Relaxed structures: R-3m Ti8C5(0001) on Pnma BaCO3(001)

2 cells of Ti8C5(0001) on 2 of BaCO3(001), with [11-20] along [100]; the film is strained by +2.5% and +0.5% in the plane and −0.7% along its normal. The learned potential PET-MAD placed the film on the substrate, for up to three pairs of terminations. DFT then relaxed up to 6 Å on each side of the interface, with the rest of the substrate held and the rest of the film rigid, and the same atoms of each slab alone.

The interface (20 Ba, 50 C, 60 O and 48 Ti atoms), relaxed in r2SCAN+rVV10:
178
Lattice="0 6.2714 0 -10.6455 0 0 0 0 50.4" pbc="T T F"
O -6.656 0.773 7.425
O -1.334 0.773 7.425
Ba -9.315 1.686 7.524
Ba -3.992 1.686 7.524
O -7.778 3.624 8.291
O -5.533 3.614 8.295
O -2.456 3.624 8.291
O -0.21 3.614 8.295
C -6.654 0.594 8.686
C -1.331 0.594 8.686
C -6.656 3.666 8.914
C -1.334 3.666 8.914
O -5.538 0.532 9.346
O -0.215 0.532 9.346
O -7.766 0.542 9.352
O -2.444 0.542 9.352
O -6.657 3.779 10.21
O -1.334 3.779 10.21
Ba -9.316 4.746 10.324
Ba -3.993 4.746 10.324
Ba -6.653 1.553 11.792
Ba -1.33 1.553 11.792
O -9.316 2.549 11.946
O -3.993 2.549 11.946
O -10.436 5.743 12.691
O -8.194 5.743 12.691
O -5.113 5.743 12.691
O -2.871 5.743 12.691
C -9.315 2.607 13.233
C -3.992 2.607 13.233
C -9.315 5.742 13.339
C -3.992 5.742 13.339
O -10.436 2.607 13.881
O -8.194 2.607 13.881
O -5.113 2.607 13.881
O -2.871 2.607 13.881
O -9.315 5.693 14.633
O -3.992 5.693 14.633
Ba -6.653 4.678 14.768
Ba -1.331 4.678 14.768
Ba -9.315 1.594 16.264
Ba -3.992 1.594 16.264
O -6.653 0.578 16.399
O -1.331 0.578 16.399
O -7.774 3.664 17.15
O -5.532 3.664 17.15
O -2.452 3.664 17.15
O -0.21 3.664 17.15
C -6.653 0.529 17.692
C -1.331 0.529 17.692
C -6.653 3.665 17.799
C -1.331 3.665 17.799
O -7.774 0.528 18.341
O -5.532 0.528 18.341
O -2.452 0.528 18.341
O -0.21 0.528 18.341
O -6.653 3.714 19.092
O -1.331 3.714 19.092
Ba -9.315 4.729 19.227
Ba -3.992 4.729 19.227
Ba -6.653 1.542 20.723
Ba -1.331 1.542 20.723
O -9.315 2.558 20.858
O -3.992 2.558 20.858
O -10.436 5.743 21.61
O -8.194 5.743 21.61
O -5.113 5.743 21.61
O -2.871 5.743 21.61
C -9.315 2.607 22.152
C -3.992 2.607 22.152
C -9.315 5.742 22.258
C -3.992 5.742 22.258
O -10.436 2.607 22.8
O -8.194 2.607 22.8
O -5.113 2.607 22.8
O -2.871 2.607 22.8
O -9.313 5.702 23.548
O -3.991 5.703 23.548
Ba -6.639 4.676 23.723
Ba -1.321 4.677 23.725
Ba -9.298 1.591 25.162
Ba -3.949 1.595 25.16
O -1.2 0.296 25.924
O -7.759 3.462 25.941
O -6.508 0.294 25.955
O -5.579 3.309 26.039
O -2.453 3.505 25.964
O -0.277 3.31 26.068
C -6.691 3.481 26.673
C -1.386 3.515 26.696
Ba -9.327 5.084 27.083
Ba -4.053 5.108 27.104
C -6.686 0.725 27.172
C -1.358 0.697 27.153
O -7.861 1.01 27.597
O -2.522 0.998 27.597
O -0.333 0.774 27.946
O -6.729 3.785 27.928
O -5.67 0.835 27.976
O -1.424 3.823 27.95
Ti -5.471 2.683 29.726
Ti -8.174 1.047 29.782
Ti -2.857 1.093 29.779
Ti -0.16 2.69 29.773
Ti -8.167 4.212 29.832
Ti -2.854 4.176 29.832
Ti -0.127 5.81 29.841
Ti -5.471 5.809 29.888
C -7.269 2.63 30.82
C -1.958 5.795 30.817
C -9.924 1.109 30.861
C -4.603 1.099 30.869
C -1.939 2.634 30.863
C -9.935 4.206 30.908
C -4.613 4.227 30.917
C -7.27 5.797 30.884
Ti -9.045 2.649 32.017
Ti -3.708 5.789 32.037
Ti -1.039 1.026 32.058
Ti -6.361 1.156 32.065
Ti -3.792 2.655 32.068
Ti -6.363 4.143 32.075
Ti -1.04 4.285 32.073
Ti -9.11 5.779 32.086
C -5.497 2.647 33.352
C -0.175 5.793 33.356
Ti -9.949 1.03 34.64
Ti -4.635 1.144 34.636
Ti -7.212 2.644 34.645
Ti -4.626 4.165 34.64
Ti -9.957 4.28 34.636
Ti -1.89 5.78 34.645
Ti -1.938 2.647 34.651
Ti -7.261 5.782 34.651
C -6.378 1.081 35.8
C -1.055 1.082 35.801
C -9.04 2.649 35.803
C -3.717 2.65 35.801
C -6.378 4.218 35.801
C -1.055 4.217 35.8
C -9.04 5.785 35.801
C -3.717 5.785 35.803
Ti -8.118 1.017 36.965
Ti -2.808 1.136 36.964
Ti -5.496 2.651 36.95
Ti -0.225 2.656 36.958
Ti -2.796 4.153 36.965
Ti -8.13 4.272 36.964
Ti -5.548 5.792 36.958
Ti -0.173 5.787 36.95
C -1.94 2.647 38.252
C -7.263 5.783 38.252
Ti -6.393 1.035 39.536
Ti -1.074 1.135 39.536
Ti -3.668 2.65 39.546
Ti -9.029 2.651 39.507
Ti -1.07 4.171 39.536
Ti -6.396 4.271 39.536
Ti -8.991 5.785 39.546
Ti -3.706 5.787 39.507
C -8.143 1.078 40.693
C -2.82 1.086 40.697
C -0.166 2.65 40.688
C -8.142 4.221 40.697
C -2.82 4.214 40.693
C -5.489 5.785 40.688
C -5.483 2.648 40.777
C -0.161 5.784 40.777
Ti -1.938 2.655 41.793
Ti -7.261 5.79 41.793
Ti -4.545 0.977 41.862
Ti -9.867 1.186 41.86
Ti -7.367 2.648 41.855
Ti -9.868 4.113 41.862
Ti -4.545 4.321 41.86
Ti -2.044 5.784 41.855
C -9.044 2.646 42.988
C -3.721 5.781 42.988

The strained slab of R-3m Ti8C5(0001) alone (30 C and 48 Ti atoms), relaxed in r2SCAN+rVV10:
78
Lattice="0 6.2714 0 -10.6455 0 0 0 0 26.88" pbc="T T F"
Ti -5.394 2.597 6.84
Ti -0.072 5.732 6.84
Ti -8.032 0.981 6.892
Ti -2.709 1.077 6.892
Ti -0.125 2.597 6.894
Ti -2.709 4.116 6.892
Ti -8.032 4.213 6.892
Ti -5.448 5.732 6.894
C -9.829 1.038 7.914
C -4.507 1.02 7.914
C -7.187 2.597 7.907
C -9.829 4.155 7.914
C -4.507 4.174 7.914
C -1.864 5.732 7.907
C -1.844 2.597 8.022
C -7.167 5.732 8.022
Ti -8.951 2.597 9.096
Ti -3.629 5.733 9.096
Ti -0.932 0.96 9.156
Ti -6.255 1.098 9.156
Ti -3.691 2.597 9.151
Ti -6.255 4.095 9.156
Ti -0.932 4.233 9.156
Ti -9.014 5.733 9.151
C -5.395 2.597 10.43
C -0.072 5.733 10.43
Ti -9.848 0.974 11.708
Ti -4.533 1.089 11.703
Ti -7.111 2.589 11.713
Ti -1.837 2.591 11.719
Ti -4.525 4.11 11.708
Ti -9.856 4.224 11.703
Ti -7.16 5.727 11.719
Ti -1.788 5.725 11.713
C -6.277 1.026 12.868
C -0.954 1.027 12.869
C -8.939 2.594 12.871
C -3.615 2.595 12.869
C -6.277 4.163 12.869
C -0.954 4.162 12.868
C -8.938 5.73 12.869
C -3.616 5.729 12.871
Ti -8.017 0.962 14.033
Ti -2.707 1.081 14.032
Ti -5.395 2.596 14.018
Ti -0.124 2.601 14.026
Ti -2.695 4.098 14.033
Ti -8.029 4.216 14.032
Ti -5.446 5.737 14.026
Ti -0.072 5.732 14.018
C -1.839 2.592 15.32
C -7.162 5.727 15.32
Ti -6.292 0.98 16.604
Ti -0.972 1.08 16.604
Ti -8.928 2.595 16.575
Ti -3.567 2.594 16.614
Ti -0.969 4.116 16.604
Ti -6.295 4.216 16.604
Ti -8.89 5.73 16.614
Ti -3.605 5.731 16.575
C -8.041 1.023 17.761
C -2.718 1.03 17.765
C -5.382 2.593 17.845
C -0.065 2.594 17.756
C -8.041 4.166 17.765
C -2.719 4.158 17.761
C -5.388 5.73 17.756
C -0.059 5.729 17.845
Ti -4.444 0.922 18.93
Ti -9.766 1.13 18.928
Ti -7.266 2.593 18.923
Ti -1.837 2.6 18.861
Ti -9.767 4.058 18.93
Ti -4.444 4.266 18.928
Ti -7.159 5.735 18.861
Ti -1.943 5.729 18.923
C -8.942 2.59 20.056
C -3.62 5.726 20.056

The interface (20 Ba, 50 C, 60 O and 48 Ti atoms), relaxed in r2SCAN+rVV10:
178
Lattice="0 6.2714 0 -10.6455 0 0 0 0 50.4" pbc="T T F"
O -6.656 0.773 7.179
O -1.334 0.773 7.179
Ba -9.315 1.686 7.278
Ba -3.992 1.686 7.278
O -7.778 3.624 8.045
O -5.533 3.614 8.05
O -2.456 3.624 8.045
O -0.21 3.614 8.05
C -6.654 0.594 8.441
C -1.331 0.594 8.441
C -6.656 3.666 8.668
C -1.334 3.666 8.668
O -7.766 0.542 9.106
O -5.538 0.532 9.101
O -2.444 0.542 9.106
O -0.215 0.532 9.101
O -6.657 3.779 9.964
O -1.334 3.779 9.964
Ba -9.316 4.746 10.079
Ba -3.993 4.746 10.079
Ba -6.653 1.553 11.546
Ba -1.33 1.553 11.546
O -9.316 2.549 11.701
O -3.993 2.549 11.701
O -10.436 5.743 12.446
O -8.194 5.743 12.446
O -5.113 5.743 12.446
O -2.871 5.743 12.446
C -9.315 2.607 12.988
C -3.992 2.607 12.988
C -9.315 5.742 13.094
C -3.992 5.742 13.094
O -10.436 2.607 13.636
O -8.194 2.607 13.636
O -5.113 2.607 13.636
O -2.871 2.607 13.636
O -9.315 5.693 14.387
O -3.992 5.693 14.387
Ba -6.653 4.678 14.522
Ba -1.331 4.678 14.522
Ba -9.315 1.594 16.018
Ba -3.992 1.594 16.018
O -6.653 0.578 16.154
O -1.331 0.578 16.154
O -7.774 3.664 16.905
O -5.532 3.664 16.905
O -2.452 3.664 16.905
O -0.21 3.664 16.905
C -6.653 0.529 17.447
C -1.331 0.529 17.447
C -6.653 3.665 17.553
C -1.331 3.665 17.553
O -7.774 0.528 18.095
O -5.532 0.528 18.095
O -2.452 0.528 18.095
O -0.21 0.528 18.095
O -6.653 3.714 18.847
O -1.331 3.714 18.847
Ba -9.315 4.729 18.982
Ba -3.992 4.729 18.982
Ba -6.653 1.542 20.478
Ba -1.331 1.542 20.478
O -9.315 2.558 20.613
O -3.992 2.558 20.613
O -10.436 5.743 21.364
O -8.194 5.743 21.364
O -5.113 5.743 21.364
O -2.871 5.743 21.364
C -9.315 2.607 21.906
C -3.992 2.607 21.906
C -9.315 5.742 22.012
C -3.992 5.742 22.012
O -10.436 2.607 22.555
O -8.194 2.607 22.555
O -5.113 2.607 22.555
O -2.871 2.607 22.555
O -9.316 5.682 23.3
O -3.992 5.683 23.299
Ba -1.333 4.703 23.431
Ba -6.653 4.667 23.472
Ba -9.335 1.603 24.93
Ba -3.983 1.607 24.92
O -6.698 0.631 24.978
O -1.314 0.586 25.114
O -2.468 3.687 25.78
O -0.243 3.667 25.8
O -7.744 3.596 25.942
O -5.53 3.611 25.943
C -6.668 0.535 26.277
C -1.334 0.601 26.418
C -1.363 3.74 26.455
C -6.637 3.644 26.615
O -7.772 0.506 26.93
O -5.533 0.487 26.868
O -2.463 0.625 27.024
O -0.221 0.606 27.059
Ba -9.352 4.819 27.593
Ba -3.983 4.87 27.639
O -1.372 3.929 27.717
O -6.638 3.792 27.891
C -4.471 0.292 30.087
C -9.785 3.482 30.097
Ti -6.202 0.313 31.135
Ti -3.669 1.809 31.147
Ti -6.295 3.471 31.114
Ti -0.884 3.473 31.121
Ti -0.981 0.317 31.155
Ti -8.992 1.975 31.153
Ti -8.987 4.946 31.204
Ti -3.662 5.105 31.201
C -8.062 0.329 32.25
C -2.735 0.331 32.307
C -5.413 1.903 32.26
C -0.09 1.887 32.267
C -8.052 3.453 32.299
C -2.741 3.454 32.257
C -5.416 5.017 32.288
C -0.093 5.034 32.292
Ti -9.886 0.331 33.447
Ti -7.152 1.941 33.444
Ti -4.565 3.453 33.442
Ti -4.532 0.332 33.473
Ti -1.831 1.847 33.452
Ti -9.853 3.452 33.477
Ti -7.151 4.973 33.459
Ti -1.831 5.076 33.465
C -0.961 0.327 34.739
C -6.284 3.456 34.735
Ti -8.049 0.318 36.038
Ti -2.678 0.315 36.032
Ti -0.092 1.836 36.027
Ti -5.423 1.951 36.022
Ti -8.001 3.451 36.032
Ti -2.726 3.453 36.038
Ti -5.414 4.972 36.027
Ti -0.1 5.086 36.022
C -9.828 0.321 37.188
C -4.505 0.32 37.19
C -7.166 1.888 37.187
C -1.844 1.889 37.188
C -9.828 3.456 37.19
C -4.505 3.457 37.188
C -7.167 5.025 37.188
C -1.843 5.024 37.187
Ti -6.336 0.327 38.345
Ti -0.962 0.322 38.337
Ti -6.285 3.458 38.337
Ti -1.013 3.463 38.345
Ti -8.907 1.824 38.352
Ti -3.596 1.943 38.351
Ti -3.584 4.96 38.352
Ti -8.919 5.078 38.351
C -8.051 0.317 39.633
C -2.728 3.453 39.633
Ti -9.751 0.321 40.912
Ti -7.204 1.809 40.911
Ti -1.882 1.969 40.91
Ti -4.428 3.456 40.912
Ti -1.881 4.945 40.911
Ti -7.205 5.105 40.91
Ti -4.503 0.32 40.987
Ti -9.825 3.456 40.987
C -0.962 0.32 42.013
C -6.284 3.455 42.013
C -6.273 0.318 42.148
C -8.942 1.89 42.136
C -3.62 1.883 42.136
C -0.95 3.454 42.148
C -8.942 5.019 42.136
C -3.619 5.025 42.136
Ti -8.06 0.319 43.234
Ti -2.665 0.32 43.168
Ti -0.105 1.823 43.17
Ti -5.428 1.952 43.169
Ti -7.988 3.455 43.168
Ti -2.737 3.455 43.234
Ti -5.427 4.959 43.17
Ti -0.105 5.087 43.169

The strained slab of R-3m Ti8C5(0001) alone (30 C and 48 Ti atoms), relaxed in r2SCAN+rVV10:
78
Lattice="0 6.2714 0 -10.6455 0 0 0 0 26.88" pbc="T T F"
C -4.526 0.317 6.882
C -9.849 3.453 6.882
Ti -6.229 0.317 7.974
Ti -0.999 0.317 7.999
Ti -3.694 1.799 7.975
Ti -9.017 1.971 7.975
Ti -6.322 3.453 7.999
Ti -0.907 3.453 7.974
Ti -9.016 4.934 7.975
Ti -3.694 5.107 7.975
C -8.091 0.317 9.054
C -2.763 0.317 9.118
C -5.433 1.89 9.108
C -0.11 1.88 9.108
C -8.086 3.453 9.118
C -2.768 3.453 9.054
C -5.433 5.016 9.108
C -0.11 5.025 9.108
Ti -9.903 0.317 10.268
Ti -4.548 0.317 10.296
Ti -1.86 1.838 10.282
Ti -7.184 1.931 10.281
Ti -9.871 3.453 10.296
Ti -4.58 3.453 10.268
Ti -7.183 4.974 10.282
Ti -1.861 5.066 10.281
C -0.981 0.317 11.56
C -6.304 3.453 11.56
Ti -0.107 1.83 12.848
Ti -5.438 1.945 12.844
Ti -5.43 4.966 12.848
Ti -0.116 5.08 12.844
Ti -8.065 0.312 12.859
Ti -2.693 0.309 12.853
Ti -8.016 3.445 12.853
Ti -2.742 3.447 12.859
C -9.843 0.315 14.009
C -4.521 0.314 14.011
C -7.181 1.882 14.008
C -1.859 1.883 14.01
C -9.844 3.45 14.011
C -4.52 3.45 14.009
C -7.182 5.019 14.01
C -1.859 5.018 14.008
Ti -6.351 0.321 15.166
Ti -0.977 0.316 15.158
Ti -8.922 1.818 15.174
Ti -3.611 1.937 15.172
Ti -6.3 3.452 15.158
Ti -1.028 3.457 15.166
Ti -3.599 4.954 15.174
Ti -8.934 5.072 15.172
C -8.066 0.311 16.455
C -2.743 3.447 16.455
Ti -9.766 0.315 17.734
Ti -7.219 1.803 17.732
Ti -1.897 1.963 17.732
Ti -4.443 3.45 17.734
Ti -1.897 4.939 17.732
Ti -7.22 5.099 17.732
Ti -4.518 0.314 17.808
Ti -9.841 3.45 17.808
C -0.977 0.313 18.835
C -6.3 3.449 18.835
C -6.288 0.312 18.97
C -8.957 1.883 18.958
C -3.635 1.877 18.958
C -0.965 3.447 18.97
C -8.958 5.013 18.958
C -3.635 5.019 18.958
Ti -2.68 0.314 19.99
Ti -0.12 1.817 19.991
Ti -5.443 1.946 19.99
Ti -8.003 3.449 19.99
Ti -5.443 4.953 19.991
Ti -0.12 5.081 19.99
Ti -8.075 0.313 20.055
Ti -2.753 3.449 20.055
